Relaxed structures from a DFT study of the aqueous equilibrium [AgCl2]⁻ + Cl⁻ + H2O ⇌ [AgCl3(H2O)]²⁻

They can include metastable forms and fragments. Learned potentials proposed many of the starting structures.

A dissolved species (1 Ag and 3 Cl atoms, charge -2, singlet), relaxed in B3LYP-D4 in a continuum of water:
4
pbc="F F F"
Ag -0.003 -0.001 0.002
Cl -2.213 -0.34 -1.234
Cl 0.651 -1.558 1.917
Cl 1.565 1.898 -0.685

A dissolved species with 12 outer waters (1 Ag, 3 Cl, 24 H and 12 O atoms, charge -2, singlet), relaxed in B3LYP-D4 in a continuum of water:
40
pbc="F F F"
Ag 1.959 1.212 0.82
Cl -0.627 1.601 -0.057
Cl 2.159 -0.937 2.074
Cl 3.323 2.967 -0.321
O -0.559 -0.647 3.685
H -1.281 -0.504 3.018
H 0.259 -0.777 3.156
O 1.297 -0.895 -2.841
H 0.988 -1.187 -1.952
H 1.394 0.086 -2.764
O 0.158 -1.526 -0.379
H 0.8 -1.588 0.359
H -0.172 -0.605 -0.306
O -1.098 -2.927 5.139
H -0.906 -2.126 4.594
H -1.349 -3.606 4.495
O -2.613 -2.1 -0.116
H -2.781 -1.434 -0.825
H -1.637 -2.173 -0.129
O -2.752 -0.038 -1.985
H -2.201 -0.348 -2.745
H -2.159 0.55 -1.478
O -0.078 1.849 4.789
H -0.269 0.949 4.432
H -0.251 1.776 5.739
O 1.008 5.169 -0.145
H 1.447 6.019 -0.302
H 1.733 4.51 -0.2
O -2.529 -0.138 1.874
H -2.639 -0.894 1.249
H -2.042 0.521 1.338
O 1.311 1.862 -2.616
H 2.062 2.207 -2.091
H 0.575 1.875 -1.97
O -1.179 -0.987 -4.052
H -0.261 -0.966 -3.682
H -1.156 -0.386 -4.812
O 3.705 -2.075 -3.479
H 3.525 -2.63 -4.252
H 2.835 -1.659 -3.263

A dissolved species with 12 outer waters (1 Ag, 3 Cl, 26 H and 13 O atoms, charge -2, singlet), relaxed in B3LYP-D4 in a continuum of water:
43
pbc="F F F"
Ag 0.503 -1.643 -0.816
Cl -2.231 -1.483 -1.045
Cl 0.865 -3.217 1.163
Cl 1.704 0.675 -1.094
O -1.151 1.109 0.452
H -1.579 0.338 0.016
H -0.267 1.138 0.029
O -3.603 0.055 -5.049
H -3.445 0.836 -5.602
H -2.703 -0.25 -4.777
O -0.271 1.757 -3.361
H 0.409 1.506 -2.7
H -1.008 2.126 -2.814
O -0.068 -0.456 2.583
H -0.551 0.07 1.908
H 0.106 -1.328 2.167
O 2.628 2.234 4.238
H 2.618 1.81 3.347
H 2.152 3.07 4.124
O 0.955 -2.37 -3.238
H 0.231 -1.825 -3.628
H 0.652 -3.286 -3.332
O 2.418 0.65 2.014
H 2.336 0.812 1.052
H 1.536 0.281 2.263
O -1.191 -0.739 -3.955
H -1.584 -0.992 -3.089
H -0.832 0.172 -3.785
O -2.327 2.643 -1.723
H -3.044 2.012 -1.976
H -1.969 2.27 -0.892
O 3.519 -1.891 2.336
H 3.263 -0.951 2.188
H 2.763 -2.387 1.953
O 2.879 -1.895 5.091
H 2.198 -1.186 5.14
H 3.128 -1.926 4.14
O -4.198 0.704 -2.393
H -3.7 -0.013 -1.948
H -4.068 0.522 -3.353
O 0.938 0.159 5.143
H 0.488 -0.048 4.298
H 1.499 0.937 4.926
